Relaxed surfaces of BaLaMg4Cu18 (P-6m2)

Miller indices refer to the conventional cell with roughly a = 5.1 Å, c = 16.1 Å. A slab's termination, or an adsorbate's site, needn't be the most stable one. Unless it was free, the lattice is the bulk crystal's, which may come from another functional.

A (0001) slab with Ba2Cu16LaMg4 beyond the crystal's formula (Ba3Cu34La2Mg8), relaxed in r2SCAN:
47
Lattice="5.0809 0 0 -2.5405 4.4002 0 0 0 47.9281" pbc="T T F"
Ba 0 2.933 7.977
Cu 1.288 0.743 10.038
Cu 3.793 0.743 10.038
Cu 2.54 2.913 10.038
Mg 0 2.933 11.475
Cu 0 0 11.953
Mg 2.54 1.467 12.438
Cu 0 1.477 13.888
Cu -1.262 3.662 13.888
Cu 1.262 3.662 13.888
Cu 0 0 15.932
La 2.54 1.467 15.936
Cu 0 2.933 15.931
Cu 0 1.476 17.972
Cu -1.262 3.662 17.972
Cu 1.262 3.662 17.972
Mg 2.54 1.467 19.44
Cu 0 0 19.924
Mg 0 2.933 20.377
Cu 1.282 0.74 21.866
Cu 3.799 0.74 21.866
Cu 2.54 2.92 21.866
Cu 0 0 23.964
Cu 2.54 1.467 23.964
Ba 0 2.933 23.964
Cu 1.282 0.74 26.062
Cu 3.799 0.74 26.062
Cu 2.54 2.92 26.062
Mg 0 2.933 27.551
Cu 0 0 28.004
Mg 2.54 1.467 28.488
Cu 0 1.476 29.956
Cu -1.262 3.662 29.956
Cu 1.262 3.662 29.956
Cu 0 0 31.996
La 2.54 1.467 31.992
Cu 0 2.933 31.997
Cu 0 1.477 34.04
Cu -1.262 3.662 34.04
Cu 1.262 3.662 34.04
Mg 2.54 1.467 35.49
Cu 0 0 35.975
Mg 0 2.933 36.454
Cu 1.288 0.743 37.89
Cu 3.793 0.743 37.89
Cu 2.54 2.913 37.89
Ba 0 2.933 39.952

A (0001) slab with Ba3Cu16LaMg4 beyond the crystal's formula (Ba6Cu70La4Mg16), relaxed in r2SCAN:
96
Lattice="5.0809 0 0 0 8.8004 0 0 0 47.9281" pbc="T T F"
Ba 0 2.746 7.796
Ba 2.54 7.47 7.891
Cu 2.54 4.416 8.132
Cu 2.54 2.883 10.025
Cu 1.234 5.172 10.024
Cu 3.847 5.172 10.024
Cu 0 7.341 10.03
Cu 1.285 0.735 10.051
Cu 3.796 0.735 10.051
Mg 0 2.946 11.43
Mg 2.54 7.328 11.449
Cu 2.54 4.402 11.943
Cu 0 8.797 11.964
Mg 2.54 1.468 12.445
Mg 0 5.868 12.44
Cu 0 1.482 13.879
Cu 1.26 3.661 13.878
Cu 3.821 3.661 13.878
Cu 2.54 5.877 13.888
Cu 1.283 8.057 13.887
Cu 3.798 8.057 13.887
Cu 0 0.001 15.917
La 2.54 1.471 15.943
Cu 0 2.933 15.923
Cu 2.54 4.398 15.924
La 0 5.862 15.948
Cu 2.54 7.334 15.929
Cu 0 1.474 17.967
Cu 1.262 3.662 17.969
Cu 3.819 3.662 17.969
Cu 2.54 5.875 17.968
Cu 1.277 8.063 17.968
Cu 3.804 8.063 17.968
Mg 2.54 1.467 19.444
Mg 0 5.866 19.444
Cu 0 0.001 19.924
Cu 2.54 4.399 19.921
Mg 0 2.932 20.371
Mg 2.54 7.335 20.372
Cu 1.282 0.74 21.866
Cu 3.799 0.74 21.866
Cu 2.54 2.921 21.865
Cu 1.26 5.141 21.864
Cu 3.821 5.141 21.864
Cu 0 7.321 21.866
Cu 0 0.002 23.964
Cu 2.54 1.468 23.964
Ba 0 2.934 23.964
Cu 2.54 4.402 23.964
Cu 0 5.864 23.964
Ba 2.54 7.334 23.964
Cu 1.282 0.74 26.062
Cu 3.799 0.74 26.062
Cu 2.54 2.921 26.063
Cu 1.26 5.141 26.065
Cu 3.821 5.141 26.065
Cu 0 7.321 26.062
Mg 0 2.932 27.557
Mg 2.54 7.335 27.557
Cu 0 0.001 28.004
Cu 2.54 4.399 28.007
Mg 2.54 1.467 28.484
Mg 0 5.866 28.484
Cu 0 1.474 29.961
Cu 1.262 3.662 29.959
Cu 3.819 3.662 29.959
Cu 2.54 5.875 29.96
Cu 1.277 8.063 29.96
Cu 3.804 8.063 29.96
Cu 0 0.001 32.011
La 2.54 1.471 31.986
Cu 0 2.933 32.005
Cu 2.54 4.398 32.004
La 0 5.862 31.98
Cu 2.54 7.334 31.999
Cu 0 1.482 34.049
Cu 1.26 3.661 34.05
Cu 3.821 3.661 34.05
Cu 2.54 5.877 34.04
Cu 1.283 8.057 34.041
Cu 3.798 8.057 34.041
Mg 2.54 1.468 35.484
Mg 0 5.868 35.488
Cu 2.54 4.402 35.985
Cu 0 8.797 35.965
Mg 0 2.946 36.498
Mg 2.54 7.328 36.479
Cu 1.285 0.735 37.877
Cu 3.796 0.735 37.877
Cu 2.54 2.883 37.903
Cu 1.234 5.172 37.904
Cu 3.847 5.172 37.904
Cu 0 7.341 37.899
Cu 2.54 4.416 39.796
Ba 2.54 7.47 40.037
Ba 0 2.746 40.132

A (0001) slab with Ba2Cu10LaMg2 beyond the crystal's formula (Ba3Cu28La2Mg6), relaxed in r2SCAN:
39
Lattice="5.0809 0 0 -2.5405 4.4002 0 0 0 40.7501" pbc="T T F"
Ba 0 2.933 7
Cu 0 0 8.37
Mg 2.54 1.467 9.046
Cu 0 1.483 10.285
Cu -1.256 3.659 10.285
Cu 1.256 3.659 10.285
Cu 0 0 12.326
Cu 0 2.933 12.325
La 2.54 1.467 12.381
Cu 0 1.476 14.377
Cu -1.262 3.662 14.377
Cu 1.262 3.662 14.377
Mg 2.54 1.467 15.85
Cu 0 0 16.33
Mg 0 2.933 16.78
Cu 1.281 0.74 18.275
Cu 3.799 0.74 18.275
Cu 2.54 2.92 18.275
Cu 0 0 20.375
Cu 2.54 1.467 20.375
Ba 0 2.933 20.375
Cu 1.281 0.74 22.475
Cu 3.799 0.74 22.475
Cu 2.54 2.92 22.475
Mg 0 2.933 23.97
Cu 0 0 24.42
Mg 2.54 1.467 24.9
Cu 0 1.476 26.373
Cu -1.262 3.662 26.373
Cu 1.262 3.662 26.373
Cu 0 0 28.424
La 2.54 1.467 28.369
Cu 0 2.933 28.425
Cu 0 1.483 30.465
Cu -1.256 3.659 30.465
Cu 1.256 3.659 30.465
Mg 2.54 1.467 31.704
Cu 0 0 32.381
Ba 0 2.933 33.75
